Relaxed structures from a DFT study of these cases:
- the reaction O-H* + Ru(EtCp)2 → O-Ru(EtCp)* + EtCpH (Ru(EtCp)2 = bis(ethylcyclopentadienyl)ruthenium) on Cu2O(100) with 5.6 bridging OH per nm² (a model of copper's native oxide)
- the reaction Ru(EtCp)2 → Ru(EtCp)* + EtCp* (Ru(EtCp)2 = bis(ethylcyclopentadienyl)ruthenium) on Cu2O(100) with 5.6 bridging OH per nm² (a model of copper's native oxide)
- bis(ethylcyclopentadienyl)ruthenium adsorbed on Cu2O(100) with 5.6 bridging OH per nm² (a model of copper's native oxide)
- the reaction Ru(EtCp)2 → C14H17Ru* + H* (by C-H scission, and then H2O leaves to the gas, taking the surface's OH with it; Ru(EtCp)2 = bis(ethylcyclopentadienyl)ruthenium) on Cu2O(100) with 5.6 bridging OH per nm² (a model of copper's native oxide)

They can include metastable forms and reference structures, such as a clean host or a free molecule. Learned potentials proposed many of the starting structures, and made any amorphous part.

A slab (C14Cu64H34O40Ru), relaxed in r2SCAN+rVV10 with the first 56 atoms held:
153
Lattice="11.9648 0 0 0 11.9648 0 0 0 32.5" pbc="T T F"
H 2.984 0.804 6.008
H 8.967 0.816 6.012
H 5.975 3.802 6.002
H 11.955 3.81 6.005
H 2.991 6.791 6.003
H 8.97 6.787 6
H -0.001 9.783 6.015
H 5.982 9.79 6.003
O 5.976 2.989 6.521
O 11.957 2.994 6.521
O 2.989 5.976 6.522
O 8.971 5.975 6.521
O 5.98 8.975 6.521
O 11.962 8.967 6.53
O 2.984 11.954 6.526
O 8.966 11.963 6.525
Cu 1.565 0.014 7.71
Cu 4.402 0.014 7.711
Cu 7.549 0.019 7.712
Cu 10.384 0.017 7.71
Cu 1.411 3.013 7.706
Cu 4.558 3.011 7.706
Cu 7.394 3.013 7.707
Cu 10.54 3.014 7.707
Cu 1.57 6.001 7.706
Cu 4.406 5.999 7.708
Cu 7.552 5.999 7.706
Cu 10.388 6.001 7.708
Cu 1.416 8.988 7.714
Cu 4.563 8.997 7.706
Cu 7.397 8.995 7.708
Cu 10.542 8.988 7.713
O 5.975 0.001 8.656
O 2.984 2.988 8.651
O 8.967 2.99 8.653
O 5.98 5.982 8.652
O 11.962 5.983 8.652
O 2.992 8.972 8.655
O 8.968 8.971 8.656
O 11.957 11.963 8.655
Cu 2.983 1.487 9.714
Cu 5.978 1.505 9.71
Cu 8.969 1.488 9.714
Cu 11.958 1.503 9.708
Cu 2.985 4.491 9.708
Cu 5.98 4.481 9.716
Cu 8.97 4.493 9.71
Cu 11.96 4.482 9.714
Cu 2.989 7.469 9.715
Cu 5.978 7.486 9.708
Cu 8.969 7.469 9.718
Cu 11.961 7.485 9.71
Cu 2.986 10.476 9.71
Cu 5.977 10.464 9.717
Cu 8.969 10.476 9.71
Cu 11.958 10.46 9.715
O 0 2.992 10.797
O 5.976 2.982 10.803
O 2.832 5.972 10.778
O 9.035 5.977 10.794
O 6.14 8.975 10.781
O 11.907 8.981 10.794
O 3.087 11.959 10.785
O 8.841 11.962 10.776
Cu 7.431 5.932 11.699
Cu 1.537 0.023 11.756
Cu 10.379 0.043 11.764
Cu 4.368 5.922 11.773
Cu 1.49 8.939 11.776
Cu 4.613 8.878 11.789
Cu 4.477 2.949 11.883
Cu 1.493 2.982 11.873
Cu 7.478 3.003 11.882
Cu 10.467 3.052 11.871
Cu 1.39 6.039 11.928
Cu 10.501 6.043 11.91
Cu 4.528 11.913 11.929
Cu 7.422 11.937 11.944
Cu 7.572 8.848 11.951
Cu 10.48 8.928 11.961
O 11.942 0.113 12.718
O 5.913 5.892 12.74
O 3.047 8.803 12.742
O 2.975 2.891 12.963
O 8.984 3.06 12.961
O 11.92 6.211 13.078
O 9.032 8.782 13.062
O 5.972 11.9 13.073
Cu 8.717 4.72 13.731
Cu 3.058 10.359 13.685
Cu 0.023 10.553 13.719
Cu 2.868 1.265 13.821
Cu 9.058 1.456 13.843
Cu 5.92 4.38 13.796
Cu 3.021 7.31 13.819
Cu 6.018 7.397 13.802
Cu 9.082 10.445 13.84
Cu 0.03 1.533 13.887
Cu 5.956 1.55 13.939
Cu 0.039 4.548 13.854
Cu 2.962 4.491 13.878
Cu 0.22 7.867 13.903
Cu 6.015 10.269 13.925
O 8.331 6.308 14.543
Cu 9.526 8.049 14.807
O 0.025 3.052 14.949
O 9.185 11.942 14.941
O 2.949 5.93 15.046
O 5.975 8.792 15.015
O 2.813 11.706 14.953
O 5.877 3.014 15.061
O 0.48 9.384 15.101
H 10.086 11.908 15.302
H 11.168 3.1 15.456
H 8.212 6.133 15.493
H 6.69 3.057 15.579
H 3.761 5.932 15.567
H 6.773 8.72 15.57
H 11.63 9.201 15.609
H 3.545 11.746 15.583
Ru 0.906 11.5 16.019
H 11.308 5.662 16.273
H 9.537 3.95 16.704
H 10.675 1.268 16.775
C 9.951 8.093 16.769
H 8.562 9.883 16.881
H 1.236 2.214 16.966
H 10.916 8.54 17.01
C 8.707 8.818 17.017
C 11.529 0.722 17.15
C 10.764 5.662 17.228
C 9.716 6.729 17.208
C 0.903 1.234 17.276
H 3.642 1 17.456
C 10.224 4.265 17.501
C 7.772 7.915 17.493
H 11.038 3.542 17.575
C 8.393 6.631 17.606
C 11.497 11.347 17.644
H 6.74 8.132 17.732
H 10.627 10.71 17.707
C 1.714 0.197 17.846
H 7.898 5.733 17.951
H 11.52 5.906 17.987
H 3.642 11.277 17.987
C 3.173 0.289 18.147
C 0.868 11.016 18.059
H 9.669 4.226 18.44
H 1.194 10.062 18.451
C 3.427 0.749 19.586
H 4.496 0.81 19.788
H 2.987 1.732 19.759
H 2.984 0.051 20.298

A slab (C14Cu64H34O40Ru), relaxed in r2SCAN+rVV10 with the first 56 atoms held:
153
Lattice="11.9648 0 0 0 11.9648 0 0 0 32.5" pbc="T T F"
H 2.984 0.804 6.008
H 8.967 0.816 6.012
H 5.975 3.802 6.002
H 11.955 3.81 6.005
H 2.991 6.791 6.003
H 8.97 6.787 6
H -0.001 9.783 6.015
H 5.982 9.79 6.003
O 5.976 2.989 6.521
O 11.957 2.994 6.521
O 2.989 5.976 6.522
O 8.971 5.975 6.521
O 5.98 8.975 6.521
O 11.962 8.967 6.53
O 2.984 11.954 6.526
O 8.966 11.963 6.525
Cu 1.565 0.014 7.71
Cu 4.402 0.014 7.711
Cu 7.549 0.019 7.712
Cu 10.384 0.017 7.71
Cu 1.411 3.013 7.706
Cu 4.558 3.011 7.706
Cu 7.394 3.013 7.707
Cu 10.54 3.014 7.707
Cu 1.57 6.001 7.706
Cu 4.406 5.999 7.708
Cu 7.552 5.999 7.706
Cu 10.388 6.001 7.708
Cu 1.416 8.988 7.714
Cu 4.563 8.997 7.706
Cu 7.397 8.995 7.708
Cu 10.542 8.988 7.713
O 5.975 0.001 8.656
O 2.984 2.988 8.651
O 8.967 2.99 8.653
O 5.98 5.982 8.652
O 11.962 5.983 8.652
O 2.992 8.972 8.655
O 8.968 8.971 8.656
O 11.957 11.963 8.655
Cu 2.983 1.487 9.714
Cu 5.978 1.505 9.71
Cu 8.969 1.488 9.714
Cu 11.958 1.503 9.708
Cu 2.985 4.491 9.708
Cu 5.98 4.481 9.716
Cu 8.97 4.493 9.71
Cu 11.96 4.482 9.714
Cu 2.989 7.469 9.715
Cu 5.978 7.486 9.708
Cu 8.969 7.469 9.718
Cu 11.961 7.485 9.71
Cu 2.986 10.476 9.71
Cu 5.977 10.464 9.718
Cu 8.969 10.476 9.71
Cu 11.958 10.46 9.715
O 5.985 2.99 10.792
O 11.954 2.991 10.786
O 2.997 5.976 10.788
O 8.993 5.978 10.796
O 5.956 8.97 10.793
O 11.925 8.97 10.792
O 3.024 11.961 10.787
O 8.963 11.963 10.79
Cu 10.467 0.017 11.846
Cu 1.53 11.961 11.849
Cu 1.483 2.977 11.855
Cu 4.494 2.974 11.865
Cu 7.477 2.999 11.867
Cu 10.469 2.999 11.869
Cu 1.516 5.983 11.873
Cu 4.495 5.972 11.856
Cu 7.501 5.981 11.87
Cu 10.486 5.987 11.877
Cu 1.448 8.962 11.87
Cu 4.462 8.956 11.867
Cu 7.444 8.971 11.872
Cu 10.422 8.975 11.853
Cu 4.513 11.948 11.865
Cu 7.486 11.955 11.881
O 0.02 0.026 12.885
O 2.984 2.949 12.914
O 8.974 3.012 12.935
O 0.026 5.997 12.944
O 5.994 5.978 12.922
O 2.952 8.935 12.922
O 8.937 8.983 12.942
O 5.996 11.945 12.954
Cu 11.955 1.585 13.848
Cu 3.047 7.352 13.846
Cu 11.807 10.418 13.809
Cu 3.075 1.386 13.868
Cu 8.959 1.439 13.883
Cu 6.011 1.566 13.883
Cu 6.005 4.406 13.873
Cu 11.962 4.417 13.875
Cu 3.04 4.509 13.871
Cu 8.983 4.579 13.892
Cu 8.968 7.407 13.891
Cu 5.978 7.544 13.883
Cu 11.842 7.565 13.884
Cu 5.989 10.365 13.893
Cu 3.052 10.5 13.868
Cu 8.962 10.562 13.89
O 11.908 2.987 15.043
O 3.026 5.934 15.037
O 11.566 9.018 14.976
O 3.127 11.924 15.041
O 8.898 0.025 15.068
O 5.984 2.99 15.063
O 8.94 5.991 15.085
O 5.942 8.95 15.087
H 3.988 11.905 15.481
H 9.675 0.047 15.642
H 0.746 2.988 15.58
H 6.798 2.993 15.582
H 3.82 5.943 15.586
H 9.749 5.995 15.613
H 6.757 8.941 15.605
H 0.181 9.117 15.753
H 0.669 11.767 16.03
H 1.976 8.116 16.051
H 0.997 5.306 16.658
H 11.326 7.212 16.697
H 10.435 10.379 16.852
C 1.946 8.249 17.125
C 0.353 11.596 17.052
H 11.36 4.735 17.16
H 2.832 0.78 17.29
C 0.235 5.377 17.44
H 1.197 2.709 17.546
H 3.803 9.432 17.512
C 11.156 10.876 17.486
C 11.768 6.831 17.625
C 2.931 8.928 17.903
C 0.961 7.696 18.009
C 1.061 0.089 18.208
C 2.279 0.954 18.214
H 2.787 3.076 18.228
Ru 0.981 9.87 18.232
C 1.911 2.433 18.325
H 0.666 4.985 18.363
H 10.993 6.903 18.394
C 11.141 10.894 18.913
H 2.93 0.669 19.045
H 1.429 2.649 19.281
C 1.359 8.034 19.341
C 2.567 8.795 19.276
C 0.324 11.619 19.355
H 10.393 10.44 19.545
H 3.109 9.197 20.118
H 0.828 7.759 20.24
H 0.598 11.809 20.382

A slab (C14Cu64H32O39Ru), relaxed in r2SCAN+rVV10 with the first 56 atoms held:
150
Lattice="11.9648 0 0 0 11.9648 0 0 0 32.5" pbc="T T F"
H 2.984 0.804 6.008
H 8.967 0.816 6.012
H 5.975 3.802 6.002
H 11.955 3.81 6.005
H 2.991 6.791 6.003
H 8.97 6.787 6
H -0.001 9.783 6.015
H 5.982 9.79 6.003
O 5.976 2.989 6.521
O 11.957 2.994 6.521
O 2.989 5.976 6.522
O 8.971 5.975 6.521
O 5.98 8.975 6.521
O 11.962 8.967 6.53
O 2.984 11.954 6.526
O 8.966 11.963 6.525
Cu 1.565 0.014 7.71
Cu 4.402 0.014 7.711
Cu 7.549 0.019 7.712
Cu 10.384 0.017 7.71
Cu 1.411 3.013 7.706
Cu 4.558 3.011 7.706
Cu 7.394 3.013 7.707
Cu 10.54 3.014 7.707
Cu 1.57 6.001 7.706
Cu 4.406 5.999 7.708
Cu 7.552 5.999 7.706
Cu 10.388 6.001 7.708
Cu 1.416 8.988 7.714
Cu 4.563 8.997 7.706
Cu 7.397 8.995 7.708
Cu 10.542 8.988 7.713
O 5.975 0.001 8.656
O 2.984 2.988 8.651
O 8.967 2.99 8.653
O 5.98 5.982 8.652
O 11.962 5.983 8.652
O 2.992 8.972 8.655
O 8.968 8.971 8.656
O 11.957 11.963 8.655
Cu 2.983 1.487 9.714
Cu 5.978 1.505 9.71
Cu 8.969 1.488 9.714
Cu 11.958 1.503 9.708
Cu 2.985 4.491 9.708
Cu 5.98 4.481 9.716
Cu 8.97 4.493 9.71
Cu 11.96 4.482 9.714
Cu 2.989 7.469 9.715
Cu 5.978 7.486 9.708
Cu 8.969 7.469 9.718
Cu 11.961 7.485 9.71
Cu 2.986 10.476 9.71
Cu 5.977 10.464 9.718
Cu 8.969 10.476 9.71
Cu 11.958 10.46 9.715
O 2.954 0.001 10.785
O 0.114 2.987 10.793
O 5.925 2.989 10.796
O 2.997 5.976 10.782
O 8.856 5.978 10.779
O 0.028 8.973 10.793
O 5.974 8.97 10.795
O 9.008 11.962 10.792
Cu 7.475 2.972 11.793
Cu 10.545 2.976 11.81
Cu 1.448 5.966 11.784
Cu 10.378 5.983 11.792
Cu 4.452 11.931 11.837
Cu 7.492 11.918 11.834
Cu 1.494 0.02 11.894
Cu 10.504 0.014 11.871
Cu 1.577 3.068 11.934
Cu 4.483 3.069 11.944
Cu 4.444 5.995 11.924
Cu 7.392 5.991 11.891
Cu 4.494 8.944 11.89
Cu 1.523 8.965 11.874
Cu 7.476 8.973 11.861
Cu 10.491 8.979 11.856
O 9.007 2.969 12.819
O 11.887 5.978 12.819
O 8.988 8.987 12.916
O 5.966 11.864 12.865
O 0.016 0.037 12.979
O 5.929 6.006 13.009
O 3.008 8.921 12.964
O 3.037 3.185 13.076
Cu 2.752 7.185 13.667
Cu 9.056 1.413 13.8
Cu 6.151 1.476 13.772
Cu 11.875 4.386 13.753
Cu 9.019 4.537 13.79
Cu 8.999 7.397 13.843
Cu 11.919 7.563 13.77
Cu 2.985 10.53 13.845
Cu 3.005 1.528 13.874
Cu 0.066 1.62 13.912
Cu 6.18 4.396 13.851
Cu 6.141 7.583 13.922
Cu 6.07 10.348 13.891
Cu 0.04 10.406 13.889
Cu 9.047 10.564 13.857
Cu 2.888 4.787 14.066
O 6.36 2.899 14.922
O 2.957 0.035 14.971
O 9.059 0.029 15.033
O 8.981 5.946 14.998
O 11.928 8.945 15.014
O 11.929 3.064 15.058
O 6.17 8.984 15.137
H 7.252 2.859 15.294
C 2.561 6.18 15.335
H 9.894 0.036 15.518
H 9.786 5.945 15.531
H 3.73 0.02 15.55
H 0.78 3.213 15.562
H 0.763 8.867 15.551
H 7.033 9.023 15.568
H 0.409 5.639 15.777
H 4.372 2.707 16.045
H 4.534 7.083 15.975
C 1.334 6.089 16.117
C 3.509 6.838 16.226
H 6.353 4.313 16.799
H 1.873 2.187 16.958
C 3.933 3.068 16.964
Ru 2.89 4.991 17.181
H 4.166 9.578 17.174
C 2.605 2.824 17.434
C 1.528 6.698 17.387
C 2.873 7.178 17.458
H 2.53 9.875 17.771
C 4.625 3.874 17.924
C 6.067 4.269 17.851
H 5.913 6.414 18.009
C 3.519 9.502 18.052
H 0.791 6.792 18.171
H 6.662 3.463 18.299
C 6.414 5.591 18.52
H 7.489 5.771 18.471
C 3.444 8.048 18.53
C 2.461 3.485 18.69
H 4.444 7.707 18.806
H 3.917 10.154 18.831
C 3.703 4.129 18.992
H 1.576 3.49 19.308
H 2.825 7.974 19.428
H 6.119 5.612 19.571
H 3.907 4.714 19.876
